Relaxed structures: Al0.625Ga0.375Sb/In0.875Ga0.125As on In0.875Ga0.125As(001)

Each layer is strained to the substrate's lattice, and an alloy is one quasirandom cell.

Bulk Al0.625Ga0.375Sb, strained in its (001) plane (Al0.625Ga0.375Sb), relaxed in r2SCAN+rVV10:
{"group": "Pm", "cell": {"a": 8.531, "b": 8.531, "c": 12.504, "beta": 90.0}, "sites": [["Al", "1a", 0.5008, 0, 0.0621], ["Al", "1a", 0.9993, 0, 0.0618], ["Al", "1a", 0.9997, 0, 0.5632], ["Al", "1b", 0.9993, 0.5, 0.0616], ["Al", "2c", 0.2505, 0.2506, 0.8115], ["Al", "2c", 0.2506, 0.2506, 0.3132], ["Al", "2c", 0.7495, 0.2506, 0.3133], ["Ga", "1a", 0.5007, 0, 0.5634], ["Ga", "1b", 0.5005, 0.5, 0.5632], ["Ga", "1b", 0.5006, 0.5, 0.0617], ["Ga", "1b", 0.9994, 0.5, 0.5631], ["Ga", "2c", 0.7493, 0.2506, 0.8119], ["Sb", "1a", 0.25, 0, 0.1875], ["Sb", "1a", 0.2512, 0, 0.687], ["Sb", "1a", 0.749, 0, 0.6885], ["Sb", "1a", 0.7501, 0, 0.1881], ["Sb", "1b", 0.25, 0.5, 0.686], ["Sb", "1b", 0.251, 0.5, 0.1865], ["Sb", "1b", 0.7489, 0.5, 0.1871], ["Sb", "1b", 0.7499, 0.5, 0.6875], ["Sb", "2c", 0.5002, 0.25, 0.4394], ["Sb", "2c", 0.5008, 0.251, 0.9371], ["Sb", "2c", 0.9991, 0.25, 0.9361], ["Sb", "2c", 0.9998, 0.2511, 0.4384]]}

A superlattice of the two layers (17 Al, 24 As, 10 Ga, 21 In and 24 Sb atoms), relaxed in r2SCAN:
96
Lattice="8.5305 0 0 0 8.5305 0 0 0 36.845" pbc="T T T"
Al 0.007 0.005 0.751
Al 4.26 0.005 0.794
Al 0.007 4.263 0.778
Ga 4.261 4.263 0.828
Sb 2.122 0.002 2.349
Sb 6.41 0.004 2.336
Sb 6.406 4.264 2.35
Sb 2.127 4.265 2.363
Al 2.133 2.131 3.922
Al 6.399 2.132 3.912
Al 2.133 6.401 3.919
Al 6.399 6.401 3.907
Sb 4.27 2.13 5.486
Sb 8.527 2.139 5.482
Sb 4.271 6.402 5.483
Sb 8.526 6.393 5.48
Ga 4.273 0 7.037
Al 8.528 0 7.04
Ga 4.271 4.266 7.032
Ga 8.525 4.266 7.034
Sb 2.143 0 8.584
Sb 6.39 0.001 8.602
Sb 2.132 4.266 8.573
Sb 6.398 4.266 8.591
Al 2.134 2.136 10.142
Ga 6.392 2.136 10.145
Al 2.134 6.396 10.141
Ga 6.392 6.395 10.145
Sb 4.271 2.139 11.703
Sb 8.522 2.123 11.703
Sb 4.27 6.392 11.703
Sb 8.522 6.408 11.702
Al 4.273 0 13.265
Al 8.523 0 13.294
Ga 4.272 4.266 13.252
Al 8.523 4.266 13.254
Sb 2.154 0 14.848
Sb 2.141 4.266 14.803
Sb 6.388 4.267 14.816
Sb 6.378 -0.001 14.863
Al 2.16 2.153 16.399
Al 6.37 2.153 16.409
Al 2.16 6.378 16.401
Al 6.37 6.378 16.413
Sb 0.004 2.137 17.902
Sb 0.005 6.394 17.909
Sb 4.262 2.222 18.006
Sb 4.26 6.308 18.013
In 0.003 0.004 19.669
In 4.263 0.005 19.679
In 0.002 4.26 19.677
Ga 4.263 4.26 19.674
As 2.231 4.253 21.118
As 6.299 4.26 21.102
As 2.13 0.014 21.206
As 6.401 0.006 21.191
In 2.151 2.154 22.731
In 6.381 2.154 22.697
In 2.149 6.378 22.683
In 6.38 6.377 22.677
As 8.51 2.142 24.243
As 4.268 6.398 24.224
As 8.526 6.387 24.195
As 4.286 2.132 24.273
In 4.29 4.287 25.773
In 8.504 4.287 25.765
In 4.288 8.507 25.779
In 8.503 8.507 25.771
As 2.13 4.266 27.249
As 2.139 -0.001 27.277
As 6.398 4.362 27.344
As 6.384 8.426 27.372
In 2.155 2.15 28.788
In 6.381 2.145 28.788
In 2.149 6.381 28.788
Ga 6.379 6.374 28.791
As 8.43 6.396 30.181
As 0.002 2.128 30.273
As 4.361 6.304 30.265
As 4.269 2.227 30.355
Ga 4.291 4.285 31.739
In 8.513 4.287 31.749
In 4.288 8.508 31.751
In 8.509 8.503 31.754
As 2.237 4.29 33.153
As 6.298 4.271 33.199
As 2.135 8.511 33.252
As 6.396 8.528 33.301
In 2.158 2.162 34.726
In 6.376 2.162 34.775
In 2.158 6.372 34.767
In 6.375 6.371 34.785
As 4.253 2.142 36.335
As 0.015 2.154 36.288
As 0.007 6.379 36.306
As 4.261 6.392 36.354
